Relaxed crystal structures

NaGdGe30Te24Se8 (R3m), relaxed in r2SCAN+rVV10:
{"group": "R3m", "cell": {"a": 16.555, "c": 21.559}, "sites": [["Gd", "3a", 0, 0, 0.9814], ["Na", "3a", 0, 0, 0.4867], ["Ge", "9b", 0.5017, 0.4983, -0.0057], ["Ge", "9b", 0.5037, 0.4963, 0.4941], ["Ge", "9b", 0.0786, 0.9214, 0.1678], ["Ge", "9b", 0.078, 0.922, 0.666], ["Ge", "9b", 0.5753, 0.4247, 0.1658], ["Ge", "9b", 0.58, 0.42, 0.6677], ["Ge", "18c", 0.5775, 0.9168, 0.1683], ["Ge", "18c", 0.5805, 0.9241, 0.6679], ["Te", "9b", 0.0847, 0.9153, 0.3995], ["Te", "9b", 0.0852, 0.9148, 0.8984], ["Te", "9b", 0.5824, 0.4176, 0.4018], ["Te", "9b", 0.582, 0.418, 0.9037], ["Te", "18c", 0.583, 0.9154, 0.4006], ["Te", "18c", 0.5826, 0.9157, 0.9008], ["Se", "3a", 0, 0, 0.2292], ["Se", "3a", 0, 0, 0.7281], ["Se", "9b", 0.4986, 0.5014, 0.2286], ["Se", "9b", 0.5007, 0.4993, 0.7291]]}

GdInGe30Te24Se8 (Cm), relaxed in r2SCAN+rVV10:
{"group": "Cm", "cell": {"a": 17.303, "b": 16.571, "c": 11.942, "beta": 93.01}, "sites": [["Gd", "2a", 0.23, 0, 0.5146], ["In", "2a", 0.2415, 0, 0.0131], ["Ge", "2a", 0.0001, 0, -0.0011], ["Ge", "2a", -0.0023, 0, 0.4971], ["Ge", "2a", 0.5007, 0, 0.0017], ["Ge", "2a", 0.5005, 0, 0.5002], ["Ge", "4b", 0.2515, 0.2498, 0.0014], ["Ge", "4b", 0.2504, 0.2516, 0.4997], ["Ge", "2a", 0.7445, 0, 0.9911], ["Ge", "2a", 0.7434, 0, 0.489], ["Ge", "4b", 0.493, 0.2491, 0.993], ["Ge", "4b", 0.4886, 0.2441, 0.4898], ["Ge", "4b", 0.1276, 0.1185, 0.7528], ["Ge", "4b", 0.1248, 0.1192, 0.2496], ["Ge", "4b", 0.6274, 0.1177, 0.756], ["Ge", "4b", 0.6274, 0.1181, 0.2538], ["Ge", "4b", 0.3789, 0.1334, 0.7584], ["Ge", "4b", 0.3774, 0.1319, 0.2524], ["Ge", "4b", 0.8775, 0.1319, 0.7557], ["Ge", "4b", 0.8764, 0.1323, 0.2536], ["Te", "2a", 0.4853, 0, 0.7671], ["Te", "2a", 0.4852, 0, 0.2659], ["Te", "2a", 0.9844, 0, 0.7646], ["Te", "2a", 0.9836, 0, 0.2637], ["Te", "4b", 0.2349, 0.25, 0.766], ["Te", "4b", 0.2346, 0.25, 0.2651], ["Te", "4b", 0.3611, 0.1266, 0.5192], ["Te", "4b", 0.3653, 0.1299, 0.0183], ["Te", "4b", 0.1055, 0.1289, 0.5135], ["Te", "4b", 0.1083, 0.1266, 0.0128], ["Te", "4b", 0.859, 0.1238, 0.5159], ["Te", "4b", 0.8596, 0.1239, 0.0157], ["Te", "4b", 0.609, 0.1249, 0.5165], ["Te", "4b", 0.6096, 0.1256, 0.0164], ["Se", "2a", 0.2262, 0, 0.7552], ["Se", "2a", 0.2221, 0, 0.2713], ["Se", "2a", 0.7274, 0, 0.7724], ["Se", "2a", 0.7277, 0, 0.2714], ["Se", "4b", 0.4778, 0.2507, 0.7732], ["Se", "4b", 0.4767, 0.2494, 0.2723]]}

NaGdGe30Te24Se8 (Cm), relaxed in r2SCAN+rVV10:
{"group": "Cm", "cell": {"a": 17.298, "b": 16.553, "c": 11.929, "beta": 93.07}, "sites": [["Gd", "2a", 0.2308, 0, 0.5138], ["Na", "2a", 0.2378, 0, 0.0107], ["Ge", "2a", 0.0007, 0, 0], ["Ge", "2a", -0.0025, 0, 0.4985], ["Ge", "2a", 0.5001, 0, 0.0017], ["Ge", "2a", 0.4998, 0, 0.5], ["Ge", "4b", 0.2523, 0.249, 0.0015], ["Ge", "4b", 0.25, 0.2514, 0.4999], ["Ge", "2a", 0.7439, 0, 0.9911], ["Ge", "2a", 0.7436, 0, 0.4893], ["Ge", "4b", 0.4912, 0.2473, 0.9935], ["Ge", "4b", 0.4886, 0.2437, 0.4897], ["Ge", "4b", 0.1287, 0.1177, 0.7523], ["Ge", "4b", 0.1252, 0.1181, 0.2484], ["Ge", "4b", 0.6274, 0.1179, 0.7562], ["Ge", "4b", 0.6274, 0.1181, 0.2537], ["Ge", "4b", 0.3789, 0.1332, 0.7589], ["Ge", "4b", 0.3774, 0.1321, 0.2499], ["Ge", "4b", 0.8779, 0.132, 0.756], ["Ge", "4b", 0.8764, 0.1327, 0.2539], ["Te", "2a", 0.4852, 0, 0.7667], ["Te", "2a", 0.485, 0, 0.2654], ["Te", "2a", 0.9847, 0, 0.7655], ["Te", "2a", 0.9835, 0, 0.265], ["Te", "4b", 0.2352, 0.25, 0.7658], ["Te", "4b", 0.2345, 0.2499, 0.2651], ["Te", "4b", 0.3614, 0.1267, 0.5187], ["Te", "4b", 0.3635, 0.1275, 0.0168], ["Te", "4b", 0.106, 0.1288, 0.5138], ["Te", "4b", 0.1079, 0.1265, 0.0134], ["Te", "4b", 0.8591, 0.1236, 0.5159], ["Te", "4b", 0.8593, 0.1238, 0.0158], ["Te", "4b", 0.6088, 0.125, 0.5163], ["Te", "4b", 0.6094, 0.1254, 0.0162], ["Se", "2a", 0.2275, 0, 0.7548], ["Se", "2a", 0.2231, 0, 0.2677], ["Se", "2a", 0.7273, 0, 0.7724], ["Se", "2a", 0.7277, 0, 0.2713], ["Se", "4b", 0.4779, 0.2505, 0.7733], ["Se", "4b", 0.4769, 0.2496, 0.2718]]}

LiGdGe30Te24Se8 (Cm), relaxed in r2SCAN+rVV10:
{"group": "Cm", "cell": {"a": 17.228, "b": 16.528, "c": 11.919, "beta": 93.01}, "sites": [["Gd", "2a", 0.2311, 0, 0.5149], ["Li", "2a", 0.2431, 0, -0.01], ["Ge", "2a", 0.0011, 0, -0.0001], ["Ge", "2a", -0.0029, 0, 0.4982], ["Ge", "2a", 0.499, 0, 0.0019], ["Ge", "2a", 0.4992, 0, 0.5001], ["Ge", "4b", 0.2515, 0.249, 0.0016], ["Ge", "4b", 0.2495, 0.2514, 0.5], ["Ge", "2a", 0.7444, 0, 0.9913], ["Ge", "2a", 0.7432, 0, 0.489], ["Ge", "4b", 0.4931, 0.2487, 0.9939], ["Ge", "4b", 0.4882, 0.2439, 0.4887], ["Ge", "4b", 0.128, 0.1182, 0.7529], ["Ge", "4b", 0.1263, 0.117, 0.2487], ["Ge", "4b", 0.6273, 0.1178, 0.7561], ["Ge", "4b", 0.6269, 0.1181, 0.2537], ["Ge", "4b", 0.3789, 0.1336, 0.7601], ["Ge", "4b", 0.3759, 0.1312, 0.2498], ["Ge", "4b", 0.8777, 0.132, 0.7561], ["Ge", "4b", 0.8762, 0.133, 0.2538], ["Te", "2a", 0.4851, 0, 0.767], ["Te", "2a", 0.4845, 0, 0.2655], ["Te", "2a", 0.9849, 0, 0.7653], ["Te", "2a", 0.9837, 0, 0.2647], ["Te", "4b", 0.2352, 0.2501, 0.7658], ["Te", "4b", 0.2345, 0.2499, 0.2651], ["Te", "4b", 0.3617, 0.1267, 0.5193], ["Te", "4b", 0.3597, 0.1243, 0.0166], ["Te", "4b", 0.1062, 0.1288, 0.5139], ["Te", "4b", 0.1112, 0.124, 0.013], ["Te", "4b", 0.8593, 0.1237, 0.516], ["Te", "4b", 0.8595, 0.1242, 0.0158], ["Te", "4b", 0.609, 0.125, 0.5163], ["Te", "4b", 0.6093, 0.1253, 0.0162], ["Se", "2a", 0.2275, 0, 0.758], ["Se", "2a", 0.2249, 0, 0.2682], ["Se", "2a", 0.7278, 0, 0.7725], ["Se", "2a", 0.7276, 0, 0.2711], ["Se", "4b", 0.4786, 0.2508, 0.774], ["Se", "4b", 0.4765, 0.2488, 0.2708]]}

LiGdSe2 (R-3m), relaxed in r2SCAN+rVV10:
{"group": "R-3m", "cell": {"a": 4.086, "c": 19.333}, "sites": [["Li", "3a", 0, 0, 0], ["Gd", "3b", 0, 0, 0.5], ["Se", "6c", 0, 0, 0.2519]]}

LiGdGe30Te24Se8 (P1), relaxed in r2SCAN+rVV10:
{"group": "P1", "cell": {"a": 11.955, "b": 11.939, "c": 11.91, "alpha": 87.81, "beta": 87.7, "gamma": 87.54}, "sites": [["Gd", "1a", 0.2292, 0.2311, 0.4802], ["Li", "1a", 0.0163, 0.2426, 0.2413], ["Ge", "1a", -0.0004, 0.0009, 0.0024], ["Ge", "1a", 0.5013, -0.0007, -0.0012], ["Ge", "1a", -0.0008, 0.5004, 0.0027], ["Ge", "1a", -0.0026, 0.0001, 0.5017], ["Ge", "1a", 0.5009, 0.4995, -0.0006], ["Ge", "1a", 0.5024, -0.0016, 0.4989], ["Ge", "1a", -0.0023, 0.5007, 0.4992], ["Ge", "1a", 0.501, 0.499, 0.4986], ["Ge", "1a", 0.2499, 0.2461, 0.0106], ["Ge", "1a", 0.7494, 0.2453, 0.0092], ["Ge", "1a", 0.2465, 0.7453, 0.0084], ["Ge", "1a", 0.7467, 0.7452, 0.0088], ["Ge", "1a", 0.7378, 0.2444, 0.5103], ["Ge", "1a", 0.2449, 0.7325, 0.5095], ["Ge", "1a", 0.7453, 0.7437, 0.51], ["Ge", "1a", 0.0078, 0.7412, 0.2429], ["Ge", "1a", 0.0072, 0.2421, 0.7468], ["Ge", "1a", 0.0092, 0.7416, 0.7448], ["Ge", "1a", 0.5135, 0.2436, 0.2415], ["Ge", "1a", 0.5111, 0.7431, 0.244], ["Ge", "1a", 0.5067, 0.245, 0.7443], ["Ge", "1a", 0.5096, 0.7445, 0.745], ["Ge", "1a", 0.2517, 0.0102, 0.2432], ["Ge", "1a", 0.7507, 0.0099, 0.2434], ["Ge", "1a", 0.2448, 0.0092, 0.7473], ["Ge", "1a", 0.7448, 0.0091, 0.7454], ["Ge", "1a", 0.2458, 0.5116, 0.2413], ["Ge", "1a", 0.7507, 0.5104, 0.2436], ["Ge", "1a", 0.2459, 0.5048, 0.7457], ["Ge", "1a", 0.7468, 0.5087, 0.7456], ["Te", "1a", 0.4839, 0.4849, 0.2334], ["Te", "1a", 0.9834, 0.4847, 0.2353], ["Te", "1a", 0.4871, 0.9837, 0.234], ["Te", "1a", 0.9849, 0.9876, 0.2354], ["Te", "1a", 0.4837, 0.4842, 0.7339], ["Te", "1a", 0.9835, 0.4842, 0.7348], ["Te", "1a", 0.4837, 0.9842, 0.7344], ["Te", "1a", 0.983, 0.9832, 0.7358], ["Te", "1a", 0.2341, 0.4881, 0.4817], ["Te", "1a", 0.2347, 0.9783, 0.485], ["Te", "1a", 0.2345, 0.4849, 0.9844], ["Te", "1a", 0.2343, 0.9847, 0.9862], ["Te", "1a", 0.7343, 0.4845, 0.4842], ["Te", "1a", 0.7358, 0.9834, 0.484], ["Te", "1a", 0.735, 0.4848, 0.9846], ["Te", "1a", 0.7348, 0.9845, 0.984], ["Te", "1a", 0.4868, 0.234, 0.4811], ["Te", "1a", 0.9769, 0.2347, 0.4834], ["Te", "1a", 0.4857, 0.2347, 0.9833], ["Te", "1a", 0.9846, 0.235, 0.9896], ["Te", "1a", 0.4837, 0.7331, 0.4839], ["Te", "1a", 0.9825, 0.735, 0.4841], ["Te", "1a", 0.4843, 0.7346, 0.9841], ["Te", "1a", 0.9842, 0.7351, 0.9841], ["Se", "1a", 0.239, 0.2262, 0.2337], ["Se", "1a", 0.732, 0.228, 0.2269], ["Se", "1a", 0.2276, 0.7286, 0.2265], ["Se", "1a", 0.2241, 0.225, 0.727], ["Se", "1a", 0.7289, 0.7291, 0.2277], ["Se", "1a", 0.7245, 0.2279, 0.7288], ["Se", "1a", 0.2274, 0.7231, 0.728], ["Se", "1a", 0.7277, 0.7277, 0.7286]]}
